Relaxed structures from a DFT study of these cases:
- bis(cyclopentadienyl)dimethylhafnium adsorbed on a full inhibitor layer of acetylacetone (enol) (bound by Hacac → C5H7O2* + ½ H2; 2.7 per nm²) on bare W(110)
- the reaction [C5H7O2]* + HfCp2Me2 → Me* + [C5H7O2]Hf(C5H5)2Me* (HfCp2Me2 = bis(cyclopentadienyl)dimethylhafnium) at a full inhibitor layer of acetylacetone (enol) (bound by Hacac → C5H7O2* + ½ H2; 2.7 per nm²) on bare W(110)
- the reaction HfCp2Me2 → Hf(C5H5)2Me* + Me* (HfCp2Me2 = bis(cyclopentadienyl)dimethylhafnium) at a full inhibitor layer of acetylacetone (enol) (bound by Hacac → C5H7O2* + ½ H2; 2.7 per nm²) on bare W(110)
- bis(cyclopentadienyl)dimethylhafnium adsorbed on a full inhibitor layer of acetylacetone (enol) (bound by Hacac → C5H7O2* + ½ H2; 2.7 per nm²), less one molecule per cell, on bare W(110)
- the reaction HfCp2Me2 → Hf(C5H5)2Me* + Me* (HfCp2Me2 = bis(cyclopentadienyl)dimethylhafnium) at a full inhibitor layer of acetylacetone (enol) (bound by Hacac → C5H7O2* + ½ H2; 2.7 per nm²), less one molecule per cell, on bare W(110)

They can include metastable forms and reference structures, such as a clean host or a free molecule. Learned potentials proposed many of the starting structures, and made any amorphous part.

A slab (C27H37HfO6W84), relaxed in r2SCAN+rVV10 with the first 42 atoms held:
155
Lattice="12.9382 0 0 -5.9863 11.47 0 0 0 27.5" pbc="T T F"
W 3.862 0.273 6
W 11.586 0.819 6
W 6.373 1.365 6
W 1.159 1.912 6
W 8.883 2.458 6
W 3.669 3.004 6
W -1.545 3.55 6
W 6.179 4.096 6
W 0.965 4.643 6
W 8.69 5.189 6
W 3.476 5.735 6
W -1.738 6.281 6
W 5.986 6.827 6
W 0.772 7.374 6
W 8.497 7.92 6
W 3.283 8.466 6
W -1.931 9.012 6
W 5.793 9.558 6
W 0.579 10.104 6
W -4.635 10.651 6
W 3.09 11.197 6
W 0 0 8.235
W 7.724 0.546 8.235
W 2.51 1.092 8.235
W 10.235 1.639 8.235
W 5.021 2.185 8.235
W -0.193 2.731 8.235
W 7.531 3.277 8.235
W 2.317 3.823 8.235
W 10.042 4.37 8.235
W 4.828 4.916 8.235
W -0.386 5.462 8.235
W 7.338 6.008 8.235
W 2.124 6.554 8.235
W -3.09 7.101 8.235
W 4.635 7.647 8.235
W -0.579 8.193 8.235
W 7.145 8.739 8.235
W 1.931 9.285 8.235
W -3.283 9.832 8.235
W 4.441 10.378 8.235
W -0.772 10.924 8.235
W 8.669 5.197 10.442
W 0.75 7.375 10.429
W -1.928 8.996 10.445
W 3.838 0.281 10.453
W 11.599 0.832 10.458
W 6.376 1.346 10.499
W 1.156 1.899 10.511
W 8.868 2.459 10.464
W 3.656 3.007 10.465
W -1.538 3.536 10.501
W 6.176 4.062 10.462
W 0.964 4.641 10.487
W 3.485 5.736 10.476
W -1.762 6.261 10.468
W 5.986 6.816 10.468
W 8.501 7.933 10.504
W 3.277 8.441 10.473
W 5.776 9.554 10.465
W 0.605 10.111 10.478
W -4.644 10.635 10.528
W 3.103 11.193 10.457
W 2.577 1.125 12.637
W 7.551 3.277 12.619
W 4.833 4.923 12.634
W -0.384 5.474 12.645
W 7.336 5.987 12.584
W 2.042 6.567 12.624
W -0.594 8.143 12.555
W 4.434 10.322 12.551
W -0.801 10.861 12.617
W 7.857 0.525 12.736
W 10.207 1.615 12.668
W 5.011 2.103 12.739
W -0.108 2.809 12.737
W 2.388 3.821 12.697
W 9.976 4.371 12.672
W -3.132 7.104 12.687
W 7.036 8.719 12.728
W 1.896 9.283 12.658
W -3.165 9.816 12.702
W 4.642 7.617 12.806
W 6.915 11.406 12.827
O 12.008 1.514 14.139
O 7.305 1.934 14.209
O -3.506 11.226 14.243
O -0.572 4.223 14.327
O -3.528 8.503 14.31
O 1.449 10.653 14.33
C 0.059 10.679 14.645
C 5.401 0.511 14.709
C 10.716 1.661 14.738
C 5.953 1.876 14.717
C 10.255 3.037 14.735
C -1.954 4.305 14.683
C 3.676 4.86 14.671
C 2.357 5.59 14.674
C 4.766 5.923 14.689
C 2.681 7.072 14.737
C 8.039 8.557 14.694
C -4.85 11.228 14.709
C 7.452 9.902 14.782
C 4.16 7.274 14.932
H 1.974 7.778 15.148
H 4.445 0.455 15.224
H 9.299 3.123 15.247
H 1.486 5.172 15.18
H 5.697 5.697 15.188
H 3.808 3.967 15.267
H -0.047 8.641 15.318
H 6.567 9.902 15.414
H 7.973 6.568 15.495
H 4.662 11.156 15.539
H -1.789 6.251 15.576
H 1.268 1.678 15.669
H 4.552 7.955 15.691
C -0.353 9.643 15.651
C 10.375 0.706 15.833
C -2.134 5.247 15.843
C 7.74 7.592 15.805
H -1.438 9.631 15.758
C 1.042 0.639 15.925
H 6.221 3.659 15.852
H 9.295 0.721 15.986
C 5.898 2.63 16.011
H 9.754 5.31 16.126
H 6.689 7.634 16.086
H 0.051 0.604 16.371
H 4.893 2.634 16.434
H 0.099 9.839 16.632
H 1.768 0.298 16.672
H -1.56 4.893 16.71
H 8.345 7.826 16.691
H 10.869 0.954 16.781
H 6.567 2.17 16.751
H 2.379 9.126 16.847
H 2.812 3.225 16.886
Hf 3.231 6.074 16.926
H 0.377 7.336 17.139
H 5.947 5.149 17.205
H 1.319 4.001 17.371
C 2.409 4.05 17.483
C 2.333 8.329 17.577
C 1.282 7.386 17.726
C 5.26 5.734 17.818
H 5.794 6.636 18.132
H 2.624 3.818 18.532
C 3.322 8.033 18.534
H 5.085 5.151 18.733
H 4.26 8.552 18.659
C 1.622 6.528 18.797
H 1.028 5.705 19.159
C 2.885 6.918 19.286
H 3.435 6.437 20.08

A slab (C27H37HfO6W84), relaxed in r2SCAN+rVV10 with the first 42 atoms held:
155
Lattice="12.9382 0 0 -5.9863 11.47 0 0 0 27.5" pbc="T T F"
W 3.862 0.273 6
W 11.586 0.819 6
W 6.373 1.365 6
W 1.159 1.912 6
W 8.883 2.458 6
W 3.669 3.004 6
W -1.545 3.55 6
W 6.179 4.096 6
W 0.965 4.643 6
W 8.69 5.189 6
W 3.476 5.735 6
W -1.738 6.281 6
W 5.986 6.827 6
W 0.772 7.374 6
W 8.497 7.92 6
W 3.283 8.466 6
W -1.931 9.012 6
W 5.793 9.558 6
W 0.579 10.104 6
W -4.635 10.651 6
W 3.09 11.197 6
W 0 0 8.235
W 7.724 0.546 8.235
W 2.51 1.092 8.235
W 10.235 1.639 8.235
W 5.021 2.185 8.235
W -0.193 2.731 8.235
W 7.531 3.277 8.235
W 2.317 3.823 8.235
W 10.042 4.37 8.235
W 4.828 4.916 8.235
W -0.386 5.462 8.235
W 7.338 6.008 8.235
W 2.124 6.554 8.235
W -3.09 7.101 8.235
W 4.635 7.647 8.235
W -0.579 8.193 8.235
W 7.145 8.739 8.235
W 1.931 9.285 8.235
W -3.283 9.832 8.235
W 4.441 10.378 8.235
W -0.772 10.924 8.235
W 8.668 5.197 10.443
W 0.75 7.375 10.43
W -1.928 8.996 10.445
W 3.838 0.281 10.452
W 11.599 0.833 10.457
W 6.376 1.347 10.498
W 1.155 1.9 10.511
W 8.868 2.46 10.466
W 3.655 3.007 10.465
W -1.538 3.537 10.5
W 6.176 4.063 10.462
W 0.963 4.642 10.486
W 3.485 5.736 10.476
W -1.763 6.261 10.467
W 5.986 6.816 10.467
W 8.502 7.932 10.504
W 3.277 8.441 10.473
W 5.777 9.555 10.464
W 0.606 10.112 10.478
W -4.643 10.635 10.527
W 3.104 11.194 10.457
W 2.576 1.123 12.638
W 7.55 3.273 12.625
W 4.833 4.924 12.635
W -0.385 5.472 12.647
W 7.336 5.985 12.585
W 2.045 6.568 12.623
W -0.593 8.143 12.553
W 4.433 10.32 12.55
W -0.799 10.862 12.616
W 7.856 0.527 12.734
W 10.21 1.613 12.668
W 5.013 2.105 12.734
W -0.109 2.811 12.735
W 2.388 3.82 12.696
W 9.978 4.372 12.672
W -3.131 7.104 12.688
W 7.038 8.721 12.727
W 1.898 9.282 12.66
W -3.163 9.817 12.701
W 4.644 7.618 12.803
W 6.917 11.408 12.826
O 12.008 1.514 14.138
O 7.336 1.934 14.225
O -3.492 11.229 14.247
O -0.563 4.223 14.33
O -3.526 8.506 14.31
O 1.455 10.653 14.331
C 0.063 10.686 14.642
C 5.411 0.524 14.7
C 10.716 1.664 14.737
C 5.974 1.886 14.706
C 10.259 3.043 14.734
C -1.946 4.308 14.683
C 3.687 4.869 14.675
C 2.364 5.592 14.674
C 4.772 5.934 14.689
C 2.681 7.075 14.736
C 8.041 8.564 14.692
C -4.84 11.236 14.703
C 7.454 9.912 14.772
C 4.16 7.283 14.929
H 1.97 7.777 15.149
H 4.457 0.475 15.219
H 9.305 3.131 15.249
H 1.495 5.17 15.18
H 5.704 5.713 15.188
H 3.821 3.978 15.275
H -0.05 8.653 15.327
H 6.573 9.915 15.409
H 7.974 6.581 15.514
H 4.66 11.162 15.543
H -1.773 6.254 15.572
H 1.281 1.682 15.671
H 4.552 7.972 15.68
C -0.356 9.657 15.652
C 10.374 0.713 15.835
H 6.236 3.669 15.841
C -2.126 5.253 15.84
C 7.741 7.609 15.812
H -1.442 9.648 15.753
C 1.047 0.644 15.921
H 9.294 0.73 15.987
C 5.905 2.641 15.999
H 9.761 5.325 16.119
H 6.689 7.654 16.09
H 0.054 0.613 16.362
H 4.896 2.649 16.412
H 0.091 9.859 16.634
H 1.768 0.295 16.671
H 6.565 2.179 16.746
H -1.558 4.896 16.71
H 8.344 7.853 16.697
H 10.868 0.963 16.782
H 2.376 9.146 16.819
H 2.787 3.254 16.887
Hf 3.24 6.095 16.928
H 5.937 5.124 17.207
H 0.386 7.353 17.174
H 1.312 4.044 17.404
C 2.405 4.081 17.493
C 2.347 8.359 17.561
C 1.302 7.415 17.744
C 5.269 5.737 17.813
H 5.823 6.637 18.097
H 2.639 3.845 18.538
C 3.356 8.079 18.502
H 4.295 8.602 18.6
H 5.095 5.182 18.744
C 1.666 6.574 18.82
H 1.082 5.754 19.206
C 2.937 6.974 19.279
H 3.503 6.508 20.07

A slab (C15H21O6W84), relaxed in r2SCAN+rVV10 with the first 42 atoms held:
126
Lattice="12.9382 0 0 -5.9863 11.47 0 0 0 25" pbc="T T F"
W 3.862 0.273 6
W 11.586 0.819 6
W 6.373 1.365 6
W 1.159 1.912 6
W 8.883 2.458 6
W 3.669 3.004 6
W -1.545 3.55 6
W 6.179 4.096 6
W 0.965 4.643 6
W 8.69 5.189 6
W 3.476 5.735 6
W -1.738 6.281 6
W 5.986 6.827 6
W 0.772 7.374 6
W 8.497 7.92 6
W 3.283 8.466 6
W -1.931 9.012 6
W 5.793 9.558 6
W 0.579 10.104 6
W -4.635 10.651 6
W 3.09 11.197 6
W 0 0 8.235
W 7.724 0.546 8.235
W 2.51 1.092 8.235
W 10.235 1.639 8.235
W 5.021 2.185 8.235
W -0.193 2.731 8.235
W 7.531 3.277 8.235
W 2.317 3.823 8.235
W 10.042 4.37 8.235
W 4.828 4.916 8.235
W -0.386 5.462 8.235
W 7.338 6.008 8.235
W 2.124 6.554 8.235
W -3.09 7.101 8.235
W 4.635 7.647 8.235
W -0.579 8.193 8.235
W 7.145 8.739 8.235
W 1.931 9.285 8.235
W -3.283 9.832 8.235
W 4.441 10.378 8.235
W -0.772 10.924 8.235
W 11.59 0.829 10.448
W 3.648 2.996 10.444
W 8.668 5.197 10.444
W 3.842 0.272 10.463
W 6.373 1.351 10.505
W 1.145 1.878 10.497
W 8.862 2.468 10.462
W -1.537 3.537 10.516
W 6.161 4.079 10.482
W 0.959 4.63 10.476
W 3.474 5.729 10.461
W -1.749 6.256 10.48
W 5.986 6.827 10.469
W 0.775 7.367 10.47
W 8.504 7.925 10.51
W 3.278 8.453 10.453
W -1.918 8.987 10.453
W 5.782 9.568 10.451
W 0.602 10.11 10.485
W -4.643 10.625 10.526
W 3.096 11.196 10.459
W 4.428 10.31 12.545
W 2.551 1.097 12.63
W 7.544 3.289 12.641
W 2.362 3.804 12.6
W 4.828 4.931 12.624
W 7.297 5.97 12.618
W 2.113 6.528 12.622
W 4.597 7.626 12.623
W -0.568 8.129 12.589
W -0.807 10.857 12.64
W 7.836 0.549 12.723
W 10.202 1.597 12.663
W 4.977 2.14 12.739
W -0.115 2.788 12.733
W 9.963 4.38 12.678
W -0.327 5.466 12.676
W -3.128 7.092 12.689
W 7.016 8.721 12.72
W 1.92 9.247 12.704
W -3.159 9.8 12.707
W 6.906 11.401 12.824
O 11.986 1.5 14.137
O 7.302 1.957 14.235
O -3.514 11.209 14.245
O -0.619 4.183 14.304
O -3.564 8.481 14.302
O 1.371 10.671 14.257
C 5.38 0.568 14.742
C 10.692 1.645 14.734
C 5.935 1.929 14.699
C 10.217 3.016 14.734
C -1.994 4.282 14.681
C 7.999 8.547 14.676
C 0.009 10.724 14.685
C -4.855 11.213 14.714
C 7.433 9.9 14.788
H 9.263 3.092 15.248
H 4.424 0.523 15.258
H 7.892 6.542 15.433
H 0.006 8.702 15.399
H 6.55 9.907 15.419
H 4.633 11.136 15.535
H -1.786 6.218 15.588
H 1.291 1.667 15.664
H 6.095 3.812 15.699
C -0.326 9.695 15.725
C 10.352 0.687 15.827
C -2.163 5.224 15.842
C 7.652 7.561 15.757
C 1.035 0.635 15.922
C 5.756 2.795 15.913
H -1.404 9.66 15.886
H 9.273 0.706 15.984
H 6.586 7.598 15.981
H 9.72 5.312 16.103
H 4.699 2.843 16.181
H 0.036 0.624 16.35
H 1.739 0.277 16.682
H -1.615 4.852 16.717
H 8.222 7.775 16.671
H 0.173 9.924 16.675
H 10.847 0.936 16.773
H 6.319 2.4 16.769

A slab (C27H37HfO6W84), relaxed in r2SCAN+rVV10 with the first 42 atoms held:
155
Lattice="12.9382 0 0 -5.9863 11.47 0 0 0 27.5" pbc="T T F"
W 3.862 0.273 6
W 11.586 0.819 6
W 6.373 1.365 6
W 1.159 1.912 6
W 8.883 2.458 6
W 3.669 3.004 6
W -1.545 3.55 6
W 6.179 4.096 6
W 0.965 4.643 6
W 8.69 5.189 6
W 3.476 5.735 6
W -1.738 6.281 6
W 5.986 6.827 6
W 0.772 7.374 6
W 8.497 7.92 6
W 3.283 8.466 6
W -1.931 9.012 6
W 5.793 9.558 6
W 0.579 10.104 6
W -4.635 10.651 6
W 3.09 11.197 6
W 0 0 8.235
W 7.724 0.546 8.235
W 2.51 1.092 8.235
W 10.235 1.639 8.235
W 5.021 2.185 8.235
W -0.193 2.731 8.235
W 7.531 3.277 8.235
W 2.317 3.823 8.235
W 10.042 4.37 8.235
W 4.828 4.916 8.235
W -0.386 5.462 8.235
W 7.338 6.008 8.235
W 2.124 6.554 8.235
W -3.09 7.101 8.235
W 4.635 7.647 8.235
W -0.579 8.193 8.235
W 7.145 8.739 8.235
W 1.931 9.285 8.235
W -3.283 9.832 8.235
W 4.441 10.378 8.235
W -0.772 10.924 8.235
W 3.838 0.273 10.45
W 8.664 5.198 10.443
W -1.916 8.985 10.448
W 5.787 9.575 10.444
W 11.596 0.83 10.454
W 6.369 1.351 10.5
W 1.147 1.887 10.505
W 8.861 2.463 10.459
W 3.648 3.006 10.454
W -1.535 3.536 10.506
W 6.161 4.081 10.484
W 0.967 4.643 10.492
W 3.473 5.724 10.473
W -1.75 6.253 10.477
W 5.985 6.822 10.469
W 0.775 7.367 10.471
W 8.508 7.925 10.506
W 3.274 8.447 10.458
W 0.605 10.11 10.481
W -4.642 10.627 10.525
W 3.098 11.194 10.452
W 4.441 10.329 12.544
W 2.56 1.097 12.632
W 10.194 1.593 12.649
W 7.534 3.29 12.629
W 7.277 5.986 12.626
W 4.632 7.679 12.601
W -0.559 8.124 12.578
W -0.801 10.845 12.619
W 7.844 0.532 12.719
W 4.986 2.114 12.713
W 2.337 3.781 12.658
W 9.947 4.365 12.666
W 4.802 4.969 12.659
W -0.36 5.463 12.665
W 2.127 6.541 12.718
W -3.119 7.087 12.678
W 7.047 8.732 12.718
W 1.931 9.24 12.698
W -3.149 9.801 12.699
W -0.128 2.81 12.756
W 6.924 11.41 12.835
O 12.029 1.507 14.171
O 7.323 1.943 14.219
O -3.499 11.202 14.246
O -0.752 4.223 14.326
O -3.495 8.485 14.304
O 1.413 10.676 14.291
C 3.159 5.028 14.416
C 0.029 10.719 14.648
C 5.388 0.56 14.693
C 10.719 1.595 14.723
C 5.956 1.915 14.666
C 10.164 2.926 14.716
C -2.142 4.243 14.685
H 2.618 6.051 14.678
C 8.069 8.527 14.669
C -4.84 11.194 14.721
H 4.226 5.125 14.759
C 7.471 9.863 14.793
H 2.674 4.226 15.005
H 4.435 0.516 15.216
H 9.195 2.933 15.207
H 8.074 6.515 15.376
H 4.879 8.188 15.364
H 0.039 8.728 15.42
H 6.596 9.849 15.438
H -0.105 6.382 15.515
H 4.728 11.076 15.495
H 1.328 1.623 15.699
H 6.146 3.765 15.703
H -2.273 6.173 15.664
C 7.767 7.505 15.727
H 2.556 9.452 15.664
C -0.336 9.718 15.702
C 10.391 0.608 15.793
H -1.42 9.658 15.811
C 1.061 0.592 15.947
H 9.309 0.575 15.928
C 5.781 2.752 15.89
C -2.483 5.12 15.859
H 6.704 7.467 15.936
H 9.386 5.023 16.05
H 4.724 2.812 16.141
H 0.896 4.005 16.181
C 4.344 8.28 16.305
H 0.062 0.588 16.376
C 3.097 8.947 16.449
C 0.295 6.121 16.482
H 1.765 0.217 16.701
H 8.313 7.726 16.655
H 0.106 9.997 16.669
H 10.855 0.86 16.755
H 6.318 2.333 16.753
H -1.948 4.808 16.763
C 0.85 4.864 16.834
Hf 2.672 6.549 16.872
H 5.071 5.077 17.191
H 3.736 3.982 17.542
C 0.376 6.962 17.608
C 4.731 7.79 17.57
C 4.095 5.003 17.681
H 0.015 7.976 17.661
H 5.623 7.23 17.798
C 2.721 8.857 17.803
C 1.272 4.933 18.179
H 1.829 9.275 18.24
C 3.71 8.112 18.494
H 1.746 4.142 18.738
C 1.005 6.236 18.656
H 4.274 5.133 18.755
H 3.704 7.86 19.544
H 1.214 6.605 19.649

A slab (C27H37HfO6W84), relaxed in r2SCAN+rVV10 with the first 42 atoms held:
155
Lattice="12.9382 0 0 -5.9863 11.47 0 0 0 27.5" pbc="T T F"
W 3.862 0.273 6
W 11.586 0.819 6
W 6.373 1.365 6
W 1.159 1.912 6
W 8.883 2.458 6
W 3.669 3.004 6
W -1.545 3.55 6
W 6.179 4.096 6
W 0.965 4.643 6
W 8.69 5.189 6
W 3.476 5.735 6
W -1.738 6.281 6
W 5.986 6.827 6
W 0.772 7.374 6
W 8.497 7.92 6
W 3.283 8.466 6
W -1.931 9.012 6
W 5.793 9.558 6
W 0.579 10.104 6
W -4.635 10.651 6
W 3.09 11.197 6
W 0 0 8.235
W 7.724 0.546 8.235
W 2.51 1.092 8.235
W 10.235 1.639 8.235
W 5.021 2.185 8.235
W -0.193 2.731 8.235
W 7.531 3.277 8.235
W 2.317 3.823 8.235
W 10.042 4.37 8.235
W 4.828 4.916 8.235
W -0.386 5.462 8.235
W 7.338 6.008 8.235
W 2.124 6.554 8.235
W -3.09 7.101 8.235
W 4.635 7.647 8.235
W -0.579 8.193 8.235
W 7.145 8.739 8.235
W 1.931 9.285 8.235
W -3.283 9.832 8.235
W 4.441 10.378 8.235
W -0.772 10.924 8.235
W 3.838 0.272 10.45
W 8.664 5.198 10.444
W -1.916 8.985 10.447
W 5.787 9.575 10.444
W 11.596 0.831 10.455
W 6.369 1.351 10.5
W 1.147 1.887 10.504
W 8.861 2.463 10.46
W 3.648 3.005 10.454
W -1.535 3.536 10.506
W 6.161 4.082 10.484
W 0.966 4.643 10.492
W 3.473 5.724 10.473
W -1.75 6.253 10.478
W 5.985 6.822 10.469
W 0.775 7.367 10.47
W 8.508 7.925 10.506
W 3.273 8.448 10.458
W 0.605 10.11 10.48
W -4.642 10.627 10.524
W 3.098 11.195 10.452
W 4.44 10.33 12.544
W 2.559 1.096 12.632
W 10.193 1.593 12.648
W 7.533 3.289 12.631
W 7.276 5.987 12.627
W 4.631 7.679 12.601
W -0.559 8.123 12.577
W -0.801 10.846 12.62
W 7.844 0.534 12.719
W 4.986 2.116 12.71
W 2.337 3.78 12.658
W 9.947 4.365 12.668
W 4.802 4.97 12.658
W -0.36 5.465 12.664
W 2.126 6.543 12.717
W -3.119 7.087 12.678
W 7.047 8.732 12.718
W 1.931 9.24 12.697
W -3.149 9.801 12.698
W -0.127 2.809 12.757
W 6.924 11.412 12.835
O 12.036 1.507 14.175
O 7.332 1.943 14.225
O -3.494 11.202 14.247
O -0.754 4.223 14.324
O -3.494 8.486 14.303
O 1.408 10.679 14.288
C 3.157 5.025 14.417
C 0.025 10.725 14.647
C 5.386 0.569 14.689
C 10.724 1.592 14.722
C 5.963 1.92 14.664
C 10.165 2.922 14.716
C -2.145 4.241 14.685
H 2.614 6.048 14.681
C 8.07 8.528 14.669
C -4.835 11.194 14.72
H 4.223 5.12 14.764
C 7.473 9.865 14.792
H 2.671 4.219 14.998
H 4.434 0.53 15.212
H 9.196 2.926 15.206
H 8.081 6.518 15.382
H 4.886 8.197 15.357
H 0.049 8.743 15.436
H 6.598 9.852 15.438
H -0.108 6.388 15.517
H 4.731 11.075 15.5
H 1.33 1.623 15.702
H 6.154 3.772 15.699
H -2.28 6.17 15.665
C 7.771 7.508 15.73
H 2.562 9.466 15.657
C -0.336 9.732 15.709
C 10.396 0.608 15.795
H -1.42 9.662 15.815
C 1.065 0.59 15.948
H 9.314 0.578 15.931
C 5.787 2.759 15.887
C -2.484 5.116 15.861
H 6.708 7.467 15.941
H 4.729 2.821 16.136
H 9.386 5.015 16.055
H 0.897 4.014 16.19
C 4.349 8.289 16.297
H 0.067 0.582 16.379
C 3.103 8.959 16.442
C 0.296 6.131 16.483
H 1.771 0.215 16.7
H 8.316 7.736 16.657
H 0.101 10.023 16.676
H 10.861 0.863 16.756
H 6.322 2.339 16.75
H -1.945 4.806 16.763
C 0.853 4.876 16.839
Hf 2.677 6.559 16.865
H 5.082 5.084 17.208
H 3.739 3.992 17.538
C 0.381 6.978 17.605
C 4.734 7.799 17.562
C 4.098 5.013 17.682
H 0.02 7.991 17.656
H 5.625 7.238 17.79
C 2.726 8.871 17.795
C 1.278 4.952 18.183
H 1.834 9.291 18.232
C 3.714 8.124 18.486
H 1.754 4.165 18.744
C 1.012 6.257 18.654
H 4.26 5.145 18.758
H 3.708 7.872 19.536
H 1.226 6.63 19.645
